Relaxed point defects in YSc2SbO7 (Cmcm)

Each is one defect in a periodic cell, named by the atoms that it adds and removes. Nearby atoms may have rearranged, and its site needn't be the most stable one. Unless it was free, the lattice is the bulk crystal's, which may come from another functional.

One interstitial Ar atom (ArO42Sb6Sc12Y6), loosely relaxed in r2SCAN:
67
Lattice="3.5781 -5.0448 -7.2621 3.5781 5.0448 -7.2621 7.1562 0 7.2621" pbc="T T T"
Y 6.889 -0.061 -10.817
O 7.142 -1.475 -9.121
O 7.147 1.392 -9.125
Sc 5.277 2.444 -9.061
Sc 5.485 -2.677 -9.012
O 10.795 0.822 -9.027
O 5.88 3.756 -7.577
O 5.013 -1.247 -7.5
O 9.236 -1.247 -7.515
Y 14.04 -0.052 -7.313
Y 7.182 0.019 -7.279
Sb 10.682 0.017 -7.246
O 5.943 -3.543 -7.084
O 4.997 1.315 -7.071
O 9.261 1.327 -7.023
O 7.182 -1.342 -5.46
O 3.556 -0.68 -5.457
O 7.135 1.537 -5.473
Sc 5.404 2.487 -5.477
Sc 8.851 2.706 -5.467
O 3.561 -3.385 -5.429
Sc 9.036 -2.404 -5.45
Sc 5.26 -2.278 -5.447
O 10.692 -0.805 -5.442
O 3.334 3.42 -5.444
Ar 5.15 4.92 -5.437
O 5.005 1.314 -3.891
O 9.267 1.327 -3.909
O 12.154 1.279 -3.891
O 8.717 -3.693 -3.781
O 5.964 -3.527 -3.814
O 2.062 1.288 -3.828
Sb 7.273 -4.988 -3.582
Sb 3.544 0.027 -3.633
Y 7.159 0.015 -3.636
Sb 10.682 0.018 -3.638
O 2.12 -1.297 -3.394
O 9.244 -1.252 -3.38
O 5.006 -1.25 -3.413
O 12.09 -1.292 -3.312
O 5.87 3.784 -3.293
O 8.687 3.784 -3.32
Sc 5.516 -2.639 -1.878
O 3.621 0.809 -1.851
Sc 8.832 -2.615 -1.836
O 7.17 -1.461 -1.837
O 10.694 0.802 -1.831
O 7.168 1.418 -1.847
Sc 5.286 2.434 -1.826
Sc 9.044 2.384 -1.826
O 10.718 -3.656 -1.741
O 10.741 3.558 -1.741
O 5.098 -1.264 -0.319
O 8.517 3.746 -0.294
O 9.287 -1.316 -0.243
Y 7.144 -0.001 -0.02
Sb 10.694 0.016 -0.029
Sb 3.696 0.054 -0.039
O 5.133 1.359 0.145
O 9.227 1.278 0.221
O 8.576 -3.786 0.339
Sc 9.049 -2.344 1.826
O 7.15 -1.405 1.816
O 3.998 -0.596 1.819
O 7.084 1.421 1.82
Sc 8.72 2.589 1.823
Y 7.155 0.007 3.641

One interstitial Ar atom (ArO42Sb6Sc12Y6, charge +2), loosely relaxed in r2SCAN:
67
Lattice="3.5781 -5.0448 -7.2621 3.5781 5.0448 -7.2621 7.1562 0 7.2621" pbc="T T T"
Y 7.12 -0.08 -10.925
O 7.15 1.402 -9.184
Sc 5.471 -2.724 -9.086
O 7.146 -1.55 -9.121
O 10.681 0.739 -9.112
Sc 5.24 2.366 -9.1
Y 7.148 -0.015 -7.562
O 5.032 -1.365 -7.461
O 9.266 -1.359 -7.468
O 5.7 3.709 -7.514
Sb 3.595 -0.036 -7.264
Sb 10.705 -0.032 -7.279
O 5.669 -3.811 -7.014
O 5.053 1.257 -7.033
O 9.252 1.258 -7.032
O 3.4 -3.734 -5.489
Sc 4.857 -2.562 -5.487
O 10.832 -0.844 -5.461
O 7.146 0.243 -5.451
O 7.154 1.677 -5.455
Sc 5.392 2.676 -5.465
O 3.571 3.595 -5.471
O 7.153 4.192 -5.452
Sc 9.455 -2.562 -5.438
Ar 7.158 -2.076 -5.393
O 3.479 -0.845 -5.444
Sc 8.915 2.678 -5.441
O 5.648 -3.838 -3.956
O 8.651 -3.824 -3.89
O 5.057 1.256 -3.87
O 9.256 1.254 -3.87
O 12.121 1.288 -3.888
O 2.201 1.301 -3.838
Sb 3.603 -0.035 -3.623
Sb 10.715 -0.039 -3.64
Sb 7.149 4.993 -3.648
O 5.039 -1.362 -3.433
O 9.28 -1.367 -3.443
O 2.134 -1.305 -3.354
O 12.167 -1.327 -3.36
O 5.699 3.701 -3.38
O 8.606 3.702 -3.392
Y 7.163 -0.003 -3.337
O 10.733 -3.686 -1.82
Sc 5.478 -2.687 -1.826
Sc 8.84 -2.722 -1.819
O 7.162 -1.549 -1.787
O 3.627 0.737 -1.791
O 10.734 0.721 -1.821
Sc 5.25 2.356 -1.815
Sc 9.071 2.365 -1.806
O 10.733 3.504 -1.822
O 7.158 1.406 -1.713
O 5.033 -1.339 -0.257
O 9.298 -1.323 -0.284
O 8.594 3.742 -0.293
Y 10.698 4.954 -0.075
Y 7.196 -0.082 0.019
Sb 3.582 -0.049 0.009
O 8.531 -3.742 0.196
O 9.345 1.29 0.247
O 5.071 1.219 0.316
Sc 8.948 -2.444 1.799
O 7.16 -1.45 1.828
O 7.332 1.309 1.842
Sc 8.937 2.605 1.827
Y 7.184 -0.088 3.693

One interstitial Ar atom (ArO42Sb6Sc12Y6, charge -2), loosely relaxed in r2SCAN:
67
Lattice="3.5781 -5.0448 -7.2621 3.5781 5.0448 -7.2621 7.1562 0 7.2621" pbc="T T T"
Y 7.188 -0.024 -10.869
O 9.099 0.833 -10.404
Sc 5.509 -2.701 -9.109
O 7.04 1.578 -9.062
Sc 5.205 2.397 -9.068
O 7.143 -1.465 -9.017
O 4.9 -1.264 -7.627
O 9.36 -1.282 -7.558
Y 7.206 0.183 -7.351
O 5.709 3.786 -7.441
Sb 10.792 0.077 -7.295
Y 3.568 -5.007 -7.243
O 5.746 -3.674 -7.095
O 4.927 1.317 -7.096
O 9.237 1.228 -6.972
O 12.312 1.175 -6.739
Sc 9.203 -2.268 -5.667
Sc 5.135 -2.128 -5.736
O 7.025 -1.047 -5.65
O 10.834 -0.816 -5.519
O 3.465 -0.735 -5.522
O 7.116 1.653 -5.538
Sc 5.435 2.692 -5.478
Sc 8.854 2.678 -5.493
O 3.474 3.659 -5.5
O 3.732 -3.5 -5.371
Ar 7.057 -3.194 -4.699
O 9.227 1.053 -4.118
O 5.049 1.106 -3.982
O 2.186 1.284 -3.884
O 12.147 1.276 -3.856
Y 7.14 0.088 -3.753
Sb 10.718 -0.06 -3.701
O 4.979 -1.469 -3.553
O 9.307 -1.458 -3.593
Sb 3.585 -0.086 -3.642
O 8.984 3.435 -3.625
O 5.409 3.465 -3.609
O 8.819 -4.149 -3.42
O 2.118 -1.326 -3.388
O 12.145 -1.341 -3.383
Sb 7.183 4.625 -3.155
O 7.131 -1.288 -1.972
Sc 8.911 -2.647 -1.945
O 10.59 0.786 -1.905
O 7.153 1.5 -1.887
Sc 5.221 2.382 -1.884
Sc 9.036 2.461 -1.852
O 10.82 -3.59 -1.762
Sc 5.525 -2.644 -1.831
O 3.63 0.682 -1.816
O 10.751 3.607 -1.741
O 7.292 -3.751 -1.522
O 9.249 -1.283 -0.354
O 8.624 3.802 -0.332
O 5.047 -1.275 -0.193
Y 7.17 -0.02 -0.103
Sb 10.639 0.04 -0.08
Sb 3.59 0.001 0.092
O 5.035 1.332 0.194
O 9.212 1.314 0.223
O 7.272 -1.396 1.694
O 7.113 1.51 1.799
Sc 8.84 2.639 1.824
Sc 9.075 -2.421 1.87
O 3.584 -0.714 1.96
Y 7.143 -0.074 3.622

One interstitial Ar atom (ArO42Sb6Sc12Y6, charge -4), loosely relaxed in r2SCAN:
67
Lattice="3.5781 -5.0448 -7.2621 3.5781 5.0448 -7.2621 7.1562 0 7.2621" pbc="T T T"
Y 7.062 0.129 -10.928
Sb 10.632 -0.068 -10.702
Sc 5.503 -2.512 -9.291
O 7.091 -1.233 -9.238
Sc 5.185 2.403 -9.032
O 10.134 -1.083 -8.931
O 7.169 1.575 -8.945
O 4.968 -1.321 -7.545
Sb 10.798 -0.052 -7.355
O 5.336 3.747 -7.372
Ar 8.297 -2.019 -7.274
Y 3.577 -4.992 -7.22
Y 6.907 0.197 -7.213
O 4.886 1.272 -7.061
O 5.873 -3.76 -6.915
O 9.105 0.697 -6.873
O 12.095 1.206 -6.668
O 10.561 -1.392 -5.932
O 7.061 1.611 -5.575
Sc 5.394 2.788 -5.578
O 3.617 -3.53 -5.485
Sc 5.305 -2.441 -5.496
O 6.913 -1.257 -5.352
O 3.524 -0.733 -5.413
O 3.436 3.695 -5.448
O 7.15 4.22 -5.392
Sc 8.761 2.646 -5.307
Sc 9.222 -2.756 -5.155
O 5.085 1.265 -4.038
Sb 10.648 0.158 -3.925
O 2.268 1.454 -3.943
O 5.735 -3.702 -3.761
O 5.439 3.83 -3.786
O 8.616 -3.868 -3.64
O 12.11 -1.253 -3.576
Y 7.096 0.009 -3.607
Sb 3.577 0.092 -3.58
O 8.851 1.334 -3.611
O 12.44 1.476 -3.636
O 9.289 -1.355 -3.509
O 8.566 3.749 -3.375
O 4.938 -1.241 -3.247
O 2.092 -1.071 -3.177
Sc 5.25 2.477 -2.334
Sc 8.85 -2.531 -1.906
O 7.209 -1.334 -1.879
O 10.654 0.628 -1.904
O 3.642 1.198 -1.912
O 10.635 3.381 -1.895
O 10.77 -3.602 -1.79
Sc 8.881 2.339 -1.791
O 7.247 -3.863 -1.673
Sc 5.5 -2.57 -1.741
O 6.882 1.356 -1.692
O 8.818 3.882 -0.308
O 9.248 -1.403 -0.169
Sb 3.636 -0.176 -0.093
Sb 10.642 -0.055 -0.055
O 5.548 -1.763 0.067
Y 7.093 -0.152 0.117
O 9.19 1.252 0.172
O 5.205 0.801 0.758
Sc 8.805 2.671 1.748
Sc 9.066 -2.398 1.958
O 7.218 -1.54 2.061
O 7.291 1.249 2.056
Y 7.089 -0.136 3.781

One interstitial Ar atom (ArO42Sb6Sc12Y6, charge -3, atomic moments summing to 0.8 μB), loosely relaxed in r2SCAN:
67
Lattice="3.5781 -5.0448 -7.2621 3.5781 5.0448 -7.2621 7.1562 0 7.2621" pbc="T T T"
Y 7.059 0.09 -10.937
Sb 10.631 -0.08 -10.675
Sc 5.495 -2.536 -9.278
O 7.108 -1.328 -9.267
Sc 5.196 2.389 -9.079
O 7.152 1.511 -8.976
O 10.136 -1.099 -8.912
O 4.987 -1.281 -7.566
Sb 10.809 -0.043 -7.352
O 5.516 3.762 -7.427
Ar 8.314 -1.975 -7.259
Y 3.592 -5.005 -7.244
Y 6.893 0.205 -7.197
O 4.887 1.311 -7.069
O 5.85 -3.714 -6.914
O 9.145 0.838 -6.921
O 12.139 1.236 -6.763
O 10.542 -1.354 -5.914
O 7.057 1.594 -5.565
Sc 5.403 2.774 -5.566
O 3.61 -3.536 -5.486
O 3.477 3.675 -5.493
Sc 5.282 -2.414 -5.448
O 3.56 -0.736 -5.433
O 7.136 4.238 -5.361
O 6.937 -1.276 -5.322
Sc 8.745 2.632 -5.321
Sc 9.207 -2.706 -5.104
O 5.096 1.239 -4.017
Sb 10.649 0.167 -3.924
O 2.315 1.475 -3.908
O 5.721 -3.729 -3.756
O 5.453 3.796 -3.771
O 12.431 1.466 -3.667
O 8.616 -3.876 -3.634
O 12.117 -1.247 -3.576
Y 7.114 -0.023 -3.561
Sb 3.582 0.063 -3.599
O 8.844 1.342 -3.619
O 9.283 -1.342 -3.451
O 8.576 3.74 -3.376
O 2.071 -1.1 -3.272
O 4.92 -1.293 -3.249
Sc 5.25 2.45 -2.318
Sc 8.852 -2.562 -1.857
O 10.659 0.681 -1.908
O 10.776 -3.623 -1.804
Sc 5.49 -2.636 -1.759
O 7.177 -1.379 -1.808
O 3.68 1.035 -1.846
Sc 8.904 2.344 -1.782
O 10.665 3.427 -1.843
O 7.245 -3.891 -1.695
O 6.901 1.34 -1.674
O 8.813 3.865 -0.28
O 9.26 -1.375 -0.174
Sb 10.653 -0.031 -0.066
O 5.215 -1.59 -0.046
Sb 3.636 -0.101 0.017
Y 7.088 -0.12 0.103
O 9.183 1.251 0.183
O 5.196 0.844 0.789
Sc 8.804 2.674 1.758
Sc 9.073 -2.395 1.927
O 7.153 -1.562 1.958
O 7.291 1.276 2.075
Y 7.065 -0.15 3.753

One interstitial Ar atom (ArO42Sb6Sc12Y6, charge -1, atomic moments summing to 0.8 μB), loosely relaxed in r2SCAN:
67
Lattice="3.5781 -5.0448 -7.2621 3.5781 5.0448 -7.2621 7.1562 0 7.2621" pbc="T T T"
Y 7.153 0.09 -10.994
O 7.152 -1.505 -9.584
Sc 5.435 -2.532 -9.385
O 10.757 0.778 -9.134
O 7.094 1.414 -9.051
Sc 5.223 2.383 -9.136
O 4.93 -1.246 -7.783
O 9.297 -1.253 -7.715
O 5.713 3.661 -7.61
Ar 7.079 -2.373 -7.332
Sb 10.714 -0.001 -7.333
Y 7.15 0.215 -7.226
O 5.03 1.274 -7.001
O 9.258 1.295 -7.046
O 5.661 -4.184 -6.471
O 3.522 -3.47 -5.499
O 10.561 -0.714 -5.495
Sc 5.488 2.64 -5.452
O 3.602 3.631 -5.498
O 7.21 3.888 -5.519
O 3.682 -0.736 -5.445
O 7.155 1.374 -5.418
Sc 8.843 2.622 -5.425
Sc 5.24 -2.439 -5.23
Sc 9.103 -2.443 -5.218
O 7.185 -1.467 -5.111
O 2.169 1.312 -3.922
O 5.03 1.308 -3.855
O 12.148 1.339 -3.924
O 9.246 1.338 -3.843
O 5.494 -3.69 -3.684
Sb 10.703 0.064 -3.672
O 8.886 -3.677 -3.631
O 12.128 -1.258 -3.604
Sb 3.581 0.016 -3.595
Y 7.166 -0.004 -3.537
O 5.767 3.806 -3.543
O 2.132 -1.288 -3.433
O 8.626 3.79 -3.389
O 5.01 -1.255 -3.31
O 9.337 -1.236 -3.273
Sc 5.314 2.556 -2.093
O 10.853 -3.637 -1.767
Sc 5.519 -2.689 -1.813
O 7.192 -1.512 -1.787
O 10.733 0.828 -1.842
O 7.121 1.453 -1.77
Sc 9.046 2.434 -1.824
O 10.722 3.571 -1.824
Sc 8.854 -2.673 -1.739
O 3.523 0.741 -1.732
O 5.065 -1.333 -0.346
O 9.256 -1.275 -0.163
O 8.602 3.758 -0.216
Y 0.097 -0.002 -0.004
Y 7.091 0.016 0.032
Sb 10.724 0.009 -0.026
Sb 3.591 -0.156 0.064
O 8.56 -3.734 0.232
O 9.305 1.319 0.209
O 5.081 0.947 0.723
Sc 8.848 2.695 1.724
Sc 9.045 -2.326 1.767
O 7.128 -1.411 1.826
O 7.23 1.529 1.83
Sb 3.638 0.104 3.461
Y 7.15 -0.011 3.664

One interstitial Ar atom (ArO42Sb6Sc12Y6, charge +1, atomic moments summing to 0.9 μB), loosely relaxed in r2SCAN:
67
Lattice="3.5781 -5.0448 -7.2621 3.5781 5.0448 -7.2621 7.1562 0 7.2621" pbc="T T T"
Y 7.113 0.161 -11.014
O 7.172 -1.674 -9.678
Sc 5.304 -2.643 -9.342
O 10.75 0.812 -9.075
O 7.144 1.362 -9.068
Sc 5.241 2.39 -9.101
O 4.854 -1.319 -7.779
O 9.386 -1.277 -7.736
Ar 7.108 -2.18 -7.534
O 5.755 3.624 -7.493
Sb 10.748 0.002 -7.275
Y 7.175 0.361 -7.083
O 5.03 1.251 -6.954
O 9.29 1.285 -6.962
O 5.647 -4.01 -6.728
O 3.55 -3.477 -5.453
O 3.644 -0.767 -5.456
O 10.618 -0.763 -5.469
Sc 5.459 2.691 -5.415
Sc 8.854 2.696 -5.395
O 3.59 3.666 -5.44
Sc 5.244 -2.416 -5.333
Sc 9.097 -2.44 -5.338
O 7.167 -1.341 -5.293
O 7.157 1.562 -5.349
O 2.152 1.285 -3.907
O 9.263 1.321 -3.853
O 12.159 1.314 -3.908
O 5.698 -3.764 -3.832
O 8.615 -3.732 -3.832
O 5.054 1.255 -3.846
Sb 10.701 0.04 -3.653
Sb 3.584 -0.019 -3.614
Y 7.198 -0.014 -3.56
O 12.14 -1.276 -3.526
O 2.121 -1.3 -3.41
O 4.99 -1.346 -3.353
O 5.769 3.727 -3.448
O 9.317 -1.29 -3.316
O 8.629 3.776 -3.32
Sc 5.419 2.378 -1.985
O 10.714 -3.665 -1.841
Sc 5.505 -2.667 -1.808
Sc 8.812 -2.642 -1.76
O 7.148 -1.483 -1.793
O 3.546 0.716 -1.767
O 10.738 0.82 -1.827
O 7.199 1.405 -1.788
Sc 9.093 2.406 -1.769
O 10.761 3.571 -1.79
O 5.012 -1.39 -0.244
O 9.224 -1.275 -0.186
O 8.644 3.764 -0.195
Sb 3.588 -0.097 0.041
Y 0.033 -0.003 0.007
Y 7.136 0.001 0.04
Sb 10.713 -0.003 -0.018
O 8.601 -3.738 0.25
O 9.294 1.311 0.237
O 5.106 1.089 0.452
Sc 9.043 -2.336 1.786
O 7.14 -1.402 1.836
Sc 8.835 2.681 1.769
O 3.64 -0.834 1.861
O 7.192 1.514 1.87
Sb 3.605 0.009 3.64
Y 7.141 -0.038 3.641
